Relaxed point defects in CaB5C2N2H3 (Cmc21)

Each is one defect in a periodic cell, named by the atoms that it adds and removes. Nearby atoms may have rearranged, and its site needn't be the most stable one. Unless it was free, the lattice is the bulk crystal's, which may come from another functional.

Be in place of one B atom (B39BeC16Ca8H24N16, charge -1), loosely relaxed in r2SCAN:
104
Lattice="5.2121 0 -8.9427 5.2121 0 8.9427 5.2121 -9.996 0" pbc="T T T"
H 6.849 -2.567 -8.417
H 9.444 -7.606 -8.32
B 10.423 -9.96 -7.492
B 7.815 -4.872 -7.534
N 6.512 -4.837 -6.806
H 7.923 -7.349 -5.795
Ca 7.839 -2.596 -5.792
Ca 10.422 -7.674 -5.694
H 5.205 -2.397 -5.698
B 6.488 -5.058 -5.341
B 9.148 -5.089 -5.347
B 3.88 -0.128 -5.297
B 6.545 -0.128 -5.296
B 7.818 -6.931 -4.629
C 10.424 -5.298 -4.611
C 7.82 -5.205 -4.596
C 7.82 -0.282 -4.556
B 5.21 -1.95 -4.542
C 5.212 -0.231 -4.549
H 6.794 -7.414 -4.151
H 8.748 -7.418 -3.978
H 4.228 -2.429 -3.962
H 6.194 -2.434 -3.971
B 5.211 -5.198 -3.099
B 10.424 -5.195 -3.098
B 7.816 -5.094 -3.066
B 2.606 -0.196 -3.048
B 7.815 -0.196 -3.049
B 5.213 -0.105 -3.02
N 6.515 -5.102 -2.337
N 9.122 -5.085 -2.342
N 3.911 -0.133 -2.3
N 6.515 -0.131 -2.295
N 9.123 -0.092 -2.294
Ca 5.207 -2.364 -1.297
H 10.417 -7.54 -1.246
H 2.586 -2.564 -1.223
H 7.84 -2.563 -1.223
Ca 10.421 -2.298 -1.246
H 5.218 -7.556 -1.109
Ca 7.942 -7.317 -1.065
Ca 12.889 -7.315 -1.055
B 3.936 -4.894 -0.876
B 6.489 -4.894 -0.875
B 9.15 -4.851 -0.883
B 11.697 -4.852 -0.882
B 9.103 -9.963 -0.824
B 11.743 -9.963 -0.819
B 6.548 -9.874 -0.83
B 14.303 -9.872 -0.832
C 5.214 -9.778 -0.072
C 7.827 -9.731 -0.086
C 13.024 -9.728 -0.089
C 2.605 -4.755 -0.122
C 7.821 -4.755 -0.121
C 5.213 -4.72 -0.135
C 10.424 -4.648 -0.141
B 2.606 -3.039 -0.079
B 7.817 -3.038 -0.079
C 5.21 -0.023 -0.071
B 5.214 -8.059 0.018
Be 10.417 -8.096 0.071
H 3.595 -2.58 0.495
H 6.826 -2.577 0.491
H 8.784 -2.57 0.53
H 6.194 -7.612 0.629
H 9.305 -7.527 0.808
H 11.527 -7.537 0.81
B 7.821 -9.861 1.421
B 13.025 -9.862 1.418
B 7.82 -4.872 1.409
B 5.212 -4.774 1.377
B 10.424 -4.728 1.372
B 5.214 -0.055 1.441
N 3.908 -4.852 2.131
N 6.517 -4.851 2.134
N 9.125 -4.839 2.135
N 6.515 -9.966 2.175
N 14.332 -9.962 2.174
N 3.906 -0.017 2.174
N 6.523 -0.021 2.178
Ca 10.422 -7.525 2.945
H 7.7 -7.345 3.14
Ca 7.793 -2.597 3.154
H 5.206 -2.438 3.285
B 6.487 -5.09 3.597
B 9.148 -5.057 3.602
B 3.886 -0.131 3.645
B 6.537 -0.129 3.649
B 7.812 -6.931 4.307
C 7.817 -5.204 4.346
C 10.425 -5.228 4.334
B 5.208 -1.969 4.435
C 5.21 -0.26 4.398
C 7.819 -0.28 4.387
H 8.838 -7.421 4.774
H 6.887 -7.415 4.966
H 4.225 -2.445 5.016
H 6.192 -2.45 5.011
B 7.818 -5.096 5.877
B 5.211 -0.079 5.916
N 6.515 -5.087 6.603
N 9.121 -5.104 6.605
N 6.512 -0.092 6.65

Be in place of one B atom (B39BeC16Ca8H24N16, charge +1), loosely relaxed in r2SCAN:
104
Lattice="5.2121 0 -8.9427 5.2121 0 8.9427 5.2121 -9.996 0" pbc="T T T"
H 6.792 -2.617 -8.552
H 9.48 -7.544 -8.328
B 10.427 -9.963 -7.465
B 7.845 -4.907 -7.536
N 6.544 -4.898 -6.805
N 9.134 -9.956 -6.742
Ca 10.426 -7.621 -5.727
H 7.837 -7.406 -5.657
Ca 7.816 -2.68 -5.677
H 5.265 -2.427 -5.592
B 6.515 -5.097 -5.344
B 9.177 -5.081 -5.35
B 3.896 -0.122 -5.271
B 6.55 -0.137 -5.267
C 10.454 -5.265 -4.612
C 7.848 -5.191 -4.59
B 7.851 -6.91 -4.518
B 5.236 -1.938 -4.455
C 5.226 -0.216 -4.519
C 7.832 -0.25 -4.524
H 6.877 -7.373 -3.907
H 8.838 -7.375 -3.934
H 4.243 -2.403 -3.881
H 6.214 -2.387 -3.84
H 9.44 -2.356 -3.782
B 5.238 -5.178 -3.097
B 10.453 -5.181 -3.105
B 7.847 -5.037 -3.066
B 2.624 -0.153 -3.023
B 5.23 -0.058 -2.997
B 7.823 -0.114 -3.015
N 6.542 -5.064 -2.336
N 9.151 -5.052 -2.346
N 3.926 -0.095 -2.281
N 1.325 -0.015 -2.253
N 6.525 -0.009 -2.263
H 10.112 -7.562 -1.953
Ca 13.24 -7.379 -1.448
Ca 10.459 -2.502 -1.438
Ca 5.265 -2.404 -1.357
Ca 7.669 -7.246 -1.33
H 2.621 -2.649 -1.315
H 7.83 -2.609 -1.316
H 10.284 -7.405 -1.229
H 5.268 -7.525 -1.099
B 11.734 -4.969 -0.869
B 3.963 -4.88 -0.866
B 6.516 -4.852 -0.867
B 9.174 -4.929 -0.87
B 11.749 -9.863 -0.782
B 6.548 -9.823 -0.796
B 14.314 -9.818 -0.788
B 3.913 -0.028 -0.823
B 7.883 -3.041 -0.15
C 10.453 -4.859 -0.13
C 2.633 -4.807 -0.122
C 7.851 -4.767 -0.12
C 5.241 -4.682 -0.132
B 2.596 -3.08 -0.148
C 5.229 -9.73 -0.035
C 7.866 -9.671 -0.044
C 13.025 -9.603 -0.049
B 5.254 -8.014 0.05
C 5.214 -0.09 -0.043
H 3.548 -2.581 0.449
H 8.906 -2.575 0.366
H 6.94 -2.545 0.468
H 6.243 -7.559 0.635
Be 9.272 -8.828 0.706
H 9.479 -7.503 1.046
B 13.043 -9.833 1.447
B 7.85 -4.873 1.411
B 5.239 -4.757 1.379
B 10.451 -4.836 1.382
B 7.79 -9.963 1.462
B 5.273 -0.167 1.47
N 3.937 -4.863 2.134
N 6.545 -4.842 2.135
N 9.152 -4.848 2.141
N 3.92 -0.051 2.185
N 6.545 -0.056 2.206
N 1.307 -0.033 2.2
Ca 7.843 -2.619 3.196
Ca 10.434 -7.627 3.305
H 7.86 -7.407 3.295
H 5.163 -2.427 3.403
B 6.517 -5.074 3.592
B 9.176 -5.073 3.599
B 3.895 -0.123 3.69
B 6.559 -0.136 3.681
C 10.452 -5.278 4.337
B 7.832 -6.901 4.426
C 7.845 -5.184 4.353
C 7.833 -0.263 4.418
C 5.225 -0.197 4.439
B 5.203 -1.919 4.53
H 6.843 -7.363 5.006
H 8.805 -7.369 5.044
H 6.205 -2.38 5.095
B 7.845 -5.051 5.878
B 5.224 -0.006 5.964
N 6.542 -5.086 6.6
N 9.153 -5.083 6.607
N 9.128 -9.965 6.682

Be in place of one B atom (B39BeC16Ca8H24N16, atomic moments summing to 0.8 μB), loosely relaxed in r2SCAN:
104
Lattice="5.2121 0 -8.9427 5.2121 0 8.9427 5.2121 -9.996 0" pbc="T T T"
H 9.371 -7.572 -8.446
H 6.839 -2.616 -8.196
B 10.404 -9.816 -7.558
B 7.824 -4.999 -7.466
H 5.266 -2.439 -5.857
Ca 10.417 -7.584 -5.804
Ca 7.823 -2.678 -5.769
H 7.832 -7.414 -5.625
B 3.874 -0.13 -5.402
B 6.527 -0.069 -5.408
B 6.495 -5.134 -5.266
B 9.152 -5.143 -5.268
B 5.228 -2.042 -4.679
C 5.197 -0.336 -4.603
C 7.82 -0.303 -4.629
B 7.815 -6.953 -4.472
C 10.43 -5.295 -4.529
C 7.824 -5.226 -4.514
H 4.247 -2.542 -4.135
H 6.193 -2.514 -4.079
H 6.816 -7.419 -3.911
H 8.793 -7.429 -3.883
B 2.606 -0.366 -3.104
B 7.82 -0.303 -3.119
B 5.21 -0.249 -3.082
B 5.216 -5.126 -3.026
B 10.431 -5.136 -3.026
B 7.823 -5.01 -2.998
N 3.918 -0.309 -2.356
N 6.514 -0.235 -2.358
N 9.123 -0.235 -2.359
N 6.52 -5 -2.271
N 9.128 -5.005 -2.272
H 5.092 -7.536 -1.268
H 10.565 -7.535 -1.261
Ca 13.037 -7.307 -1.304
Ca 7.81 -7.206 -1.207
Ca 5.181 -2.291 -1.067
Ca 10.462 -2.296 -1.07
B 6.561 -9.833 -0.957
B 9.08 -9.83 -0.952
H 2.608 -2.494 -0.976
H 7.829 -2.51 -1.006
B 11.758 -9.911 -0.919
B 14.306 -9.914 -0.92
B 3.94 -4.847 -0.801
B 6.494 -4.828 -0.804
B 9.154 -4.832 -0.805
B 11.708 -4.849 -0.802
C 7.815 -9.408 -0.313
C 5.212 -9.725 -0.159
C 10.426 -9.726 -0.156
C 13.031 -9.7 -0.172
B 5.139 -8.009 -0.121
B 10.504 -8.011 -0.118
C 5.217 -4.684 -0.059
C 10.431 -4.689 -0.06
C 2.612 -4.761 -0.037
C 7.825 -4.756 -0.038
B 2.609 -3.051 0.126
B 7.826 -3.048 0.103
H 6.109 -7.507 0.445
H 9.526 -7.504 0.435
H 11.477 -7.578 0.515
H 3.589 -2.615 0.746
H 6.844 -2.605 0.719
H 8.807 -2.611 0.723
B 13.031 -9.755 1.34
Be 7.822 -9.477 1.345
B 10.446 -9.813 1.389
B 5.216 -4.858 1.444
B 10.431 -4.86 1.441
B 7.822 -4.999 1.476
N 14.309 -9.851 2.107
N 11.751 -9.843 2.108
N 6.415 -9.692 2.161
N 9.222 -9.678 2.165
N 3.918 -5.012 2.198
N 6.518 -5.004 2.199
N 9.131 -5.016 2.196
N 11.73 -5.018 2.198
Ca 10.437 -7.54 3.065
H 5.159 -2.454 3.088
Ca 7.813 -2.709 3.151
H 7.772 -7.415 3.355
B 3.909 -0.057 3.54
B 6.551 -0.126 3.542
B 6.494 -5.143 3.676
B 9.153 -5.133 3.676
B 5.195 -2.054 4.266
C 5.224 -0.353 4.337
C 7.817 -0.36 4.328
C 10.431 -5.269 4.413
C 7.824 -5.214 4.429
B 7.821 -6.939 4.496
H 6.175 -2.558 4.81
H 4.23 -2.526 4.865
H 8.832 -7.407 5.036
H 6.853 -7.397 5.12
B 7.823 -5.011 5.946
B 5.215 -0.259 5.858
N 6.504 -0.318 6.584
N 6.521 -5.01 6.674
N 9.127 -5.008 6.673
